Relaxed point defects in Er6NiI10 (P-1)

Each is one defect in a periodic cell, named by the atoms that it adds and removes. Nearby atoms may have rearranged, and its site needn't be the most stable one. Unless it was free, the lattice is the bulk crystal's, which may come from another functional.

Ni in place of one Er atom (Er17I30Ni4, charge -3), relaxed in r2SCAN+rVV10:
51
Lattice="-3.9275 -5.8785 -8.7512 -8.6437 -3.1824 8.7926 -9.9049 9.1091 -0.0052" pbc="T T T"
Er -14.777 2.162 -6.608
I -10.167 -2.558 -6.338
I -6.585 -4.573 -5.636
I -12.496 2.641 -4.718
I -15.98 0.74 -4.084
I -8.737 0.682 -4.075
I -4.805 -1.236 -3.104
I -12.28 -1.113 -3.091
I -8.8 -3.243 -2.411
I -11.161 5.848 -2.421
Er -6.49 1.124 -2.09
Ni -14.469 0.087 -2.032
I -12.59 -5.039 -1.612
I -7.541 4.022 -1.631
I -15.048 4.122 -1.581
Er -16.936 -0.513 -1.467
Er -2.066 -0.579 -1.39
Er -9.642 -0.545 -1.401
I -18.706 2.089 -0.858
Er -14.016 -2.156 -0.804
I -11.235 2.043 -0.815
I -3.736 2.022 -0.83
Er -6.498 -2.289 -0.721
Er -8.87 6.876 -0.741
Ni -12.555 -9.029 0.041
Ni -7.496 0.031 0.013
Ni -15.036 0.012 0.236
Er -15.912 2.301 0.68
Er -8.545 2.299 0.715
Er -13.556 -6.739 0.758
I -18.741 -1.955 0.843
I -11.246 -1.995 0.849
I -3.732 -1.974 0.886
Er -12.921 0.624 1.382
Er -5.418 0.623 1.411
Er -20.339 0.669 1.445
I -14.953 -4 1.642
I -9.868 5.136 1.587
I -7.487 -3.947 1.666
Er -8.518 -1.071 2.089
Er -16.014 -1.114 2.159
I -11.279 -5.717 2.424
I -13.703 3.33 2.477
I -17.635 1.365 3.115
I -10.157 1.311 3.158
I -13.725 -0.646 4.149
I -6.234 -0.64 4.109
I -9.901 -2.477 4.7
I -15.862 4.696 5.644
I -12.449 2.504 6.465
Er -7.619 -2.051 6.708

Ni in place of one Er atom (Er17I30Ni4, charge -2, atomic moments summing to 0.9 μB), loosely relaxed in r2SCAN+rVV10:
51
Lattice="-3.9275 -5.8785 -8.7512 -8.6437 -3.1824 8.7926 -9.9049 9.1091 -0.0052" pbc="T T T"
Er -14.775 2.162 -6.616
I -10.174 -2.565 -6.327
I -6.589 -4.565 -5.65
I -12.485 2.637 -4.732
I -8.771 0.704 -4.072
I -16.01 0.776 -4.062
I -4.811 -1.234 -3.102
I -12.356 -1.111 -3.078
I -8.827 -3.236 -2.404
I -11.162 5.837 -2.432
Er -6.503 1.126 -2.079
Ni -14.477 0.206 -1.978
I -12.589 -5.048 -1.611
I -7.54 4.023 -1.621
I -15.045 4.115 -1.604
Er -16.946 -0.547 -1.482
Er -2.067 -0.586 -1.402
Er -9.648 -0.537 -1.392
I -18.674 2.06 -0.87
Er -14.013 -2.178 -0.769
I -11.248 2.044 -0.789
I -3.738 2.023 -0.827
Er -6.503 -2.306 -0.734
Er -8.884 6.859 -0.748
Ni -12.552 -9.032 0.03
Ni -7.504 0.017 0.009
Ni -15.004 0.001 0.232
Er -15.885 2.305 0.653
Er -8.545 2.296 0.727
Er -13.548 -6.745 0.76
I -18.726 -1.971 0.83
I -11.267 -1.994 0.881
I -3.734 -1.972 0.878
Er -12.902 0.642 1.432
Er -5.423 0.619 1.419
Er -20.337 0.661 1.438
I -9.864 5.135 1.594
I -14.942 -3.977 1.65
I -7.482 -3.955 1.655
Er -8.505 -1.083 2.098
Er -16.027 -1.099 2.171
I -11.261 -5.723 2.408
I -13.69 3.352 2.447
I -17.621 1.377 3.086
I -10.146 1.296 3.168
I -6.228 -0.659 4.112
I -13.736 -0.64 4.157
I -9.897 -2.493 4.687
I -15.856 4.678 5.646
I -12.396 2.527 6.412
Er -7.621 -2.061 6.691

Ni in place of one I atom (Er18I29Ni4, charge +1), relaxed in r2SCAN+rVV10:
51
Lattice="-3.9275 -5.8785 -8.7512 -8.6437 -3.1824 8.7926 -9.9049 9.1091 -0.0052" pbc="T T T"
Er -14.874 2.075 -6.645
Ni -3.88 -4.785 -6.264
I -10.097 -2.556 -6.329
I -6.546 -4.518 -5.614
I -12.567 2.72 -4.578
I -8.744 0.704 -4.127
I -16.217 0.768 -4.077
I -12.29 -1.168 -3.111
I -4.775 -1.243 -3.135
I -8.758 -3.225 -2.424
I -11.154 5.898 -2.428
Er -6.491 1.146 -2.125
Er -13.947 1.197 -2.05
I -7.532 4.047 -1.648
I -15.006 4.075 -1.6
I -12.428 -4.98 -1.536
Er -17.036 -0.532 -1.396
Er -9.58 -0.536 -1.408
Er -2.087 -0.534 -1.425
I -3.768 2.088 -0.896
I -18.7 2.132 -0.825
I -11.206 2.11 -0.806
Er -13.944 -2.191 -0.714
Er -6.496 -2.244 -0.743
Er -8.882 6.853 -0.729
Ni -14.965 0.082 0.033
Ni -7.472 0.054 -0.006
Ni -12.546 -8.996 0.053
Er -13.676 -6.685 0.632
Er -8.455 2.343 0.743
I -18.676 -2.055 0.848
I -3.739 -1.986 0.822
Er -15.954 2.376 0.777
I -11.217 -1.972 0.891
Er -20.23 0.578 1.393
Er -5.381 0.644 1.403
Er -12.87 0.676 1.46
I -14.82 -3.934 1.682
I -7.468 -3.94 1.653
I -9.793 5.152 1.656
Er -15.97 -1.034 2.118
Er -8.472 -1.037 2.098
I -13.687 3.375 2.457
I -10.13 1.339 3.135
I -17.69 1.355 3.131
I -13.722 -0.596 4.132
I -6.195 -0.621 4.102
I -9.865 -2.461 4.695
I -15.877 4.683 5.67
I -12.267 2.657 6.352
Er -7.579 -2.008 6.654

Ni in place of one I atom (Er18I29Ni4, charge -1), relaxed in r2SCAN+rVV10:
51
Lattice="-3.9275 -5.8785 -8.7512 -8.6437 -3.1824 8.7926 -9.9049 9.1091 -0.0052" pbc="T T T"
Er -14.858 2.139 -6.674
I -10.154 -2.595 -6.359
I -6.639 -4.612 -5.652
I -12.6 2.622 -4.67
I -16.21 0.707 -4.07
I -8.764 0.663 -4.118
I -12.354 -1.217 -3.225
I -4.89 -1.303 -3.084
I -11.167 5.867 -2.474
I -8.893 -3.271 -2.405
Er -6.588 1.078 -2.082
Er -13.921 1.153 -2.071
I -12.518 -5.068 -1.558
I -15.056 4.022 -1.61
I -7.524 4.016 -1.616
Er -16.946 -0.623 -1.364
Er -2.112 -0.581 -1.418
Er -9.864 -0.623 -1.264
I -11.235 2.21 -0.896
I -18.653 2.001 -0.82
I -3.804 1.99 -0.802
Er -8.899 6.833 -0.752
Er -6.637 -2.308 -0.73
Er -13.725 -2.194 -0.635
Ni -14.884 0.025 0.038
Ni -7.595 0.003 0.002
Ni -11.226 -1.681 0.712
Er -8.541 2.31 0.74
Er -13.567 -6.77 0.762
I -3.796 -2.03 0.836
Er -15.858 2.285 0.799
I -18.7 -1.981 0.875
Er -12.637 0.48 1.387
Er -5.525 0.534 1.44
Er -20.37 0.648 1.426
I -9.869 5.148 1.61
I -14.87 -3.974 1.653
I -7.459 -4.001 1.668
Er -8.78 -1.117 1.995
Er -15.889 -1.103 2.147
I -11.257 -5.736 2.407
I -13.6 3.269 2.439
I -17.607 1.281 3.13
I -10.106 1.372 3.207
I -6.351 -0.71 4.093
I -13.69 -0.641 4.164
I -9.962 -2.492 4.694
I -15.824 4.628 5.684
I -12.198 2.585 6.432
Er -7.629 -2.091 6.672
Ni -8.646 -3.18 8.781

I in place of one Er atom (Er17I31Ni3, charge -2), loosely relaxed in r2SCAN+rVV10:
51
Lattice="-3.9275 -5.8785 -8.7512 -8.6437 -3.1824 8.7926 -9.9049 9.1091 -0.0052" pbc="T T T"
Ni -3.934 -5.877 -8.735
Er -14.86 2.129 -6.59
I -10.085 -2.491 -6.457
I -6.591 -4.535 -5.628
I -12.511 2.492 -4.757
I -16.856 0.769 -4.451
I -8.73 0.666 -4.056
I -11.924 -1.667 -3.126
I -4.815 -1.21 -3.124
I -8.606 -3.314 -2.362
I -11.197 5.823 -2.422
Er -6.488 1.125 -2.05
I -14.36 0.663 -2.029
I -12.651 -5.111 -1.55
Er -17.026 -0.433 -1.584
I -7.564 4.018 -1.63
I -14.971 4.197 -1.473
Er -9.575 -0.627 -1.391
Er -2.073 -0.566 -1.431
Er -13.915 -2.142 -0.826
I -11.185 1.97 -0.75
I -18.706 2.102 -0.825
I -3.731 2.058 -0.839
Er -6.438 -2.27 -0.677
Er -8.937 6.821 -0.706
Ni -7.479 0.026 0.043
Ni -15.028 -0.026 0.296
I -18.671 -1.932 0.72
I -3.719 -1.92 0.747
Er -15.926 2.343 0.742
Er -8.519 2.296 0.75
Er -13.558 -6.777 0.795
I -11.233 -2.032 0.903
Er -5.404 0.634 1.445
I -14.894 -3.916 1.549
Er -20.37 0.619 1.461
Er -12.863 0.596 1.508
I -9.903 5.108 1.649
I -7.407 -3.936 1.73
Er -8.502 -1.08 2.118
Er -16.04 -1.118 2.158
I -11.261 -5.766 2.446
I -13.672 3.299 2.446
I -17.639 1.338 3.124
I -10.142 1.297 3.183
I -13.767 -0.621 4.178
I -6.391 -0.441 4.181
I -9.887 -2.505 4.684
I -15.94 4.642 5.686
I -12.31 2.691 6.306
Er -7.635 -2.067 6.722

I in place of one Er atom (Er17I31Ni3, charge -1, atomic moments summing to 0.8 μB), loosely relaxed in r2SCAN+rVV10:
51
Lattice="-3.9275 -5.8785 -8.7512 -8.6437 -3.1824 8.7926 -9.9049 9.1091 -0.0052" pbc="T T T"
Ni -3.934 -5.88 -8.737
Er -14.856 2.124 -6.597
I -10.09 -2.491 -6.445
I -6.588 -4.537 -5.623
I -12.503 2.5 -4.758
I -16.872 0.737 -4.481
I -8.742 0.67 -4.063
I -11.966 -1.635 -3.099
I -4.816 -1.215 -3.125
I -8.645 -3.307 -2.366
I -11.193 5.818 -2.436
I -14.416 0.692 -2.022
Er -6.487 1.117 -2.044
Er -17.083 -0.447 -1.675
I -7.56 4.011 -1.637
I -12.667 -5.1 -1.541
I -14.976 4.201 -1.467
Er -9.569 -0.624 -1.386
Er -2.075 -0.573 -1.444
Er -13.899 -2.146 -0.796
I -18.668 2.091 -0.829
I -3.731 2.055 -0.838
Er -6.449 -2.272 -0.689
I -11.194 1.965 -0.739
Er -8.945 6.81 -0.713
Ni -7.478 0.023 0.049
Ni -14.988 -0.016 0.293
I -18.66 -1.923 0.706
I -3.72 -1.929 0.741
Er -15.912 2.329 0.708
Er -13.558 -6.786 0.799
Er -8.51 2.3 0.751
I -11.254 -2.023 0.916
Er -20.376 0.619 1.458
Er -5.398 0.634 1.456
I -14.903 -3.883 1.567
Er -12.776 0.629 1.569
I -7.406 -3.958 1.718
I -9.898 5.106 1.651
Er -8.482 -1.09 2.125
Er -16.053 -1.119 2.192
I -11.255 -5.764 2.436
I -13.702 3.275 2.447
I -17.602 1.347 3.098
I -10.12 1.297 3.207
I -13.758 -0.621 4.175
I -6.393 -0.437 4.195
I -9.882 -2.506 4.68
I -15.956 4.636 5.664
I -12.28 2.708 6.328
Er -7.644 -2.068 6.724

I in place of one Ni atom (Er18I31Ni2, charge +1), relaxed in r2SCAN+rVV10:
51
Lattice="-3.9275 -5.8785 -8.7512 -8.6437 -3.1824 8.7926 -9.9049 9.1091 -0.0052" pbc="T T T"
Er -14.937 2.012 -6.491
I -10.121 -2.579 -6.34
I -6.558 -4.606 -5.65
I -12.604 2.562 -4.673
I -16.288 0.692 -4.055
I -8.754 0.689 -4.105
I -4.845 -1.308 -3.173
I -12.323 -1.244 -3.084
I -8.777 -3.288 -2.414
I -11.166 5.832 -2.43
Er -13.989 1.133 -2.055
Er -6.469 1.092 -2.108
I -7.495 3.991 -1.653
I -12.603 -5.072 -1.599
Er -2.269 -0.638 -1.556
I -15.013 4.027 -1.62
Er -17.087 -0.562 -1.354
Er -9.582 -0.586 -1.417
I -3.702 2.039 -0.873
I -18.764 2.072 -0.774
I -11.224 2.05 -0.834
Er -8.827 6.629 -0.781
Er -6.503 -2.295 -0.735
Er -14.005 -2.249 -0.699
Ni -14.993 0.04 0.04
Ni -7.479 0.006 -0.006
Er -8.468 2.295 0.733
Er -13.642 -6.586 0.811
I -3.703 -2.022 0.804
Er -15.966 2.342 0.77
I -18.767 -1.991 0.898
I -11.249 -2.005 0.868
Er -5.381 0.612 1.383
Er -12.89 0.63 1.452
Er -20.201 0.683 1.584
I -9.871 5.119 1.631
I -7.454 -3.979 1.655
I -14.976 -3.948 1.686
Er -8.482 -1.086 2.09
Er -16.006 -1.047 2.14
I -13.689 3.331 2.447
I -11.305 -5.786 2.463
I -10.149 1.292 3.118
I -17.628 1.354 3.205
I -13.723 -0.644 4.138
I -6.179 -0.639 4.086
I -9.866 -2.517 4.702
I -15.909 4.653 5.684
I -12.352 2.626 6.372
Er -7.53 -1.962 6.516
I -8.639 -3.183 8.786
